Relaxed structures from a DFT study of an adlayer of atomic Al on Mo(110)

They can include metastable forms and reference structures, such as a clean host or a free molecule. Learned potentials proposed many of the starting structures, and made any amorphous part.

A slab (Al14Mo64), relaxed in rev-vdW-DF2 with the first 32 atoms held:
78
Lattice="10.9074 0 0 -3.6358 10.2836 0 0 0 22.5" pbc="T T F"
Mo 0 0 6
Mo 2.727 0 6
Mo 5.454 0 6
Mo 8.181 0 6
Mo -0.909 2.571 6
Mo 1.818 2.571 6
Mo 4.545 2.571 6
Mo 7.272 2.571 6
Mo -1.818 5.142 6
Mo 0.909 5.142 6
Mo 3.636 5.142 6
Mo 6.363 5.142 6
Mo -2.727 7.713 6
Mo 0 7.713 6
Mo 2.727 7.713 6
Mo 5.454 7.713 6
Mo 0.909 1.285 8.226
Mo 3.636 1.285 8.226
Mo 6.363 1.285 8.226
Mo 9.089 1.285 8.226
Mo 0 3.856 8.226
Mo 2.727 3.856 8.226
Mo 5.454 3.856 8.226
Mo 8.181 3.856 8.226
Mo -0.909 6.427 8.226
Mo 1.818 6.427 8.226
Mo 4.545 6.427 8.226
Mo 7.272 6.427 8.226
Mo -1.818 8.998 8.226
Mo 0.909 8.998 8.226
Mo 3.636 8.998 8.226
Mo 6.363 8.998 8.226
Mo 4.535 2.564 10.45
Mo 7.267 2.574 10.44
Mo 0.902 5.131 10.438
Mo 3.634 5.143 10.424
Mo 6.366 5.154 10.45
Mo 0.003 7.71 10.447
Mo 2.735 7.723 10.439
Mo 2.727 0.005 10.452
Mo 8.177 0.002 10.461
Mo 10.898 0.007 10.464
Mo 1.811 2.555 10.472
Mo 9.995 2.574 10.461
Mo -1.818 5.154 10.471
Mo 5.466 7.725 10.472
Mo 8.176 7.71 10.452
Mo 1.806 10.279 10.472
Mo 2.715 3.871 12.646
Mo 5.427 3.875 12.624
Mo 1.806 6.436 12.584
Mo 4.527 6.434 12.646
Mo -1.809 8.992 12.586
Mo 0.922 1.262 12.703
Mo 3.642 1.285 12.71
Mo 6.369 1.307 12.661
Mo 9.11 1.271 12.662
Mo 8.163 3.843 12.661
Mo -0.007 3.858 12.679
Mo -0.896 6.431 12.678
Mo 7.274 6.422 12.709
Mo 0.909 8.984 12.678
Mo 3.631 9.004 12.679
Mo 6.389 8.994 12.703
Al 0.991 5.269 14.806
Al 2.633 7.593 14.806
Al -2.429 7.723 14.816
Al -0.82 10 14.815
Al -0.575 2.241 14.877
Al 7.595 2.343 14.902
Al 2.082 2.498 14.878
Al 4.83 2.512 14.877
Al 6.513 4.894 14.876
Al -1.67 4.976 14.859
Al 3.737 5.071 14.857
Al 5.609 7.489 14.878
Al 4.966 10.08 14.877
Al 2.023 10.199 14.859

A slab (Al16Mo64), relaxed in rev-vdW-DF2 with the first 32 atoms held:
80
Lattice="10.9074 0 0 -3.6358 10.2836 0 0 0 22.5" pbc="T T F"
Mo 0 0 6
Mo 2.727 0 6
Mo 5.454 0 6
Mo 8.181 0 6
Mo -0.909 2.571 6
Mo 1.818 2.571 6
Mo 4.545 2.571 6
Mo 7.272 2.571 6
Mo -1.818 5.142 6
Mo 0.909 5.142 6
Mo 3.636 5.142 6
Mo 6.363 5.142 6
Mo -2.727 7.713 6
Mo 0 7.713 6
Mo 2.727 7.713 6
Mo 5.454 7.713 6
Mo 0.909 1.285 8.226
Mo 3.636 1.285 8.226
Mo 6.363 1.285 8.226
Mo 9.089 1.285 8.226
Mo 0 3.856 8.226
Mo 2.727 3.856 8.226
Mo 5.454 3.856 8.226
Mo 8.181 3.856 8.226
Mo -0.909 6.427 8.226
Mo 1.818 6.427 8.226
Mo 4.545 6.427 8.226
Mo 7.272 6.427 8.226
Mo -1.818 8.998 8.226
Mo 0.909 8.998 8.226
Mo 3.636 8.998 8.226
Mo 6.363 8.998 8.226
Mo 2.725 0.001 10.454
Mo 5.452 0.001 10.454
Mo 8.179 0.001 10.454
Mo 10.905 0.001 10.454
Mo 1.816 2.572 10.454
Mo 4.543 2.572 10.454
Mo 7.27 2.572 10.454
Mo 9.997 2.572 10.454
Mo 0.907 5.143 10.454
Mo 3.634 5.143 10.454
Mo 6.361 5.143 10.454
Mo 9.088 5.143 10.454
Mo -0.002 7.714 10.454
Mo 2.725 7.714 10.454
Mo 5.452 7.714 10.454
Mo 8.179 7.714 10.454
Mo 0.909 1.286 12.669
Mo 3.635 1.286 12.67
Mo 6.362 1.285 12.669
Mo 9.09 1.284 12.67
Mo -0.001 3.857 12.669
Mo 2.726 3.857 12.669
Mo 5.453 3.856 12.67
Mo 8.18 3.855 12.67
Mo -0.909 6.428 12.67
Mo 1.818 6.427 12.67
Mo 4.545 6.427 12.67
Mo 7.272 6.426 12.67
Mo -1.818 8.998 12.669
Mo 0.909 8.998 12.669
Mo 3.636 8.998 12.669
Mo 6.363 8.997 12.67
Al -0.483 2.272 14.897
Al 2.244 2.269 14.898
Al 4.971 2.271 14.898
Al 7.697 2.268 14.898
Al -1.393 4.842 14.896
Al 1.333 4.84 14.897
Al 4.06 4.841 14.897
Al 6.787 4.839 14.898
Al -2.301 7.414 14.897
Al 0.426 7.412 14.898
Al 3.153 7.413 14.898
Al 5.879 7.41 14.899
Al -3.21 9.984 14.897
Al -0.484 9.982 14.898
Al 2.243 9.983 14.897
Al 4.969 9.981 14.898

A slab (Al16Mo64), relaxed in rev-vdW-DF2 with the first 32 atoms held:
80
Lattice="10.9074 0 0 -3.6358 10.2836 0 0 0 22.5" pbc="T T F"
Mo 0 0 6
Mo 2.727 0 6
Mo 5.454 0 6
Mo 8.181 0 6
Mo -0.909 2.571 6
Mo 1.818 2.571 6
Mo 4.545 2.571 6
Mo 7.272 2.571 6
Mo -1.818 5.142 6
Mo 0.909 5.142 6
Mo 3.636 5.142 6
Mo 6.363 5.142 6
Mo -2.727 7.713 6
Mo 0 7.713 6
Mo 2.727 7.713 6
Mo 5.454 7.713 6
Mo 0.909 1.285 8.226
Mo 3.636 1.285 8.226
Mo 6.363 1.285 8.226
Mo 9.089 1.285 8.226
Mo 0 3.856 8.226
Mo 2.727 3.856 8.226
Mo 5.454 3.856 8.226
Mo 8.181 3.856 8.226
Mo -0.909 6.427 8.226
Mo 1.818 6.427 8.226
Mo 4.545 6.427 8.226
Mo 7.272 6.427 8.226
Mo -1.818 8.998 8.226
Mo 0.909 8.998 8.226
Mo 3.636 8.998 8.226
Mo 6.363 8.998 8.226
Mo 2.723 0.003 10.453
Mo 5.45 0.002 10.453
Mo 8.177 0.003 10.453
Mo 10.904 0.003 10.453
Mo 1.814 2.574 10.454
Mo 4.541 2.574 10.453
Mo 7.268 2.574 10.454
Mo 9.994 2.574 10.453
Mo 0.905 5.144 10.454
Mo 3.632 5.145 10.454
Mo 6.359 5.145 10.454
Mo 9.086 5.144 10.454
Mo -0.004 7.715 10.454
Mo 2.723 7.715 10.454
Mo 5.45 7.715 10.454
Mo 8.177 7.715 10.454
Mo 0.907 1.286 12.668
Mo 3.634 1.286 12.668
Mo 6.361 1.286 12.668
Mo 9.088 1.286 12.668
Mo -0.002 3.857 12.669
Mo 2.725 3.857 12.67
Mo 5.452 3.857 12.669
Mo 8.179 3.857 12.67
Mo -0.911 6.428 12.67
Mo 1.816 6.428 12.671
Mo 4.543 6.428 12.67
Mo 7.27 6.428 12.67
Mo -1.82 8.999 12.669
Mo 0.907 8.999 12.669
Mo 3.634 9 12.669
Mo 6.361 8.999 12.669
Al -0.478 2.264 14.899
Al 2.25 2.262 14.9
Al 4.976 2.264 14.899
Al 7.703 2.263 14.9
Al -1.385 4.835 14.9
Al 1.341 4.833 14.901
Al 4.069 4.835 14.9
Al 6.795 4.834 14.901
Al -2.292 7.406 14.899
Al 0.435 7.405 14.9
Al 3.162 7.407 14.9
Al 5.888 7.405 14.9
Al -3.2 9.977 14.899
Al -0.473 9.976 14.9
Al 2.253 9.978 14.899
Al 4.981 9.976 14.9

A slab (Mo64), relaxed in rev-vdW-DF2 with the first 32 atoms held:
64
Lattice="10.9074 0 0 -3.6358 10.2836 0 0 0 22.5" pbc="T T F"
Mo 0 0 6
Mo 2.727 0 6
Mo 5.454 0 6
Mo 8.181 0 6
Mo -0.909 2.571 6
Mo 1.818 2.571 6
Mo 4.545 2.571 6
Mo 7.272 2.571 6
Mo -1.818 5.142 6
Mo 0.909 5.142 6
Mo 3.636 5.142 6
Mo 6.363 5.142 6
Mo -2.727 7.713 6
Mo 0 7.713 6
Mo 2.727 7.713 6
Mo 5.454 7.713 6
Mo 0.909 1.285 8.226
Mo 3.636 1.285 8.226
Mo 6.363 1.285 8.226
Mo 9.089 1.285 8.226
Mo 0 3.856 8.226
Mo 2.727 3.856 8.226
Mo 5.454 3.856 8.226
Mo 8.181 3.856 8.226
Mo -0.909 6.427 8.226
Mo 1.818 6.427 8.226
Mo 4.545 6.427 8.226
Mo 7.272 6.427 8.226
Mo -1.818 8.998 8.226
Mo 0.909 8.998 8.226
Mo 3.636 8.998 8.226
Mo 6.363 8.998 8.226
Mo 0 0 10.463
Mo 2.727 0 10.463
Mo 5.453 0.001 10.463
Mo 8.18 0 10.463
Mo -0.909 2.571 10.463
Mo 1.818 2.571 10.464
Mo 4.545 2.571 10.463
Mo 7.272 2.571 10.463
Mo -1.817 5.141 10.463
Mo 0.909 5.142 10.462
Mo 3.636 5.142 10.463
Mo 6.363 5.142 10.463
Mo -2.727 7.713 10.463
Mo 0 7.713 10.463
Mo 2.727 7.713 10.463
Mo 5.454 7.713 10.461
Mo 0.909 1.286 12.596
Mo 3.638 1.284 12.6
Mo 6.361 1.287 12.598
Mo 9.088 1.286 12.597
Mo -0.003 3.858 12.6
Mo 2.726 3.856 12.596
Mo 5.455 3.856 12.597
Mo 8.182 3.855 12.598
Mo -0.907 6.426 12.598
Mo 1.817 6.429 12.597
Mo 4.544 6.427 12.599
Mo 7.267 6.43 12.597
Mo -1.817 8.997 12.597
Mo 0.907 8.999 12.598
Mo 3.639 8.996 12.597
Mo 6.363 8.999 12.599
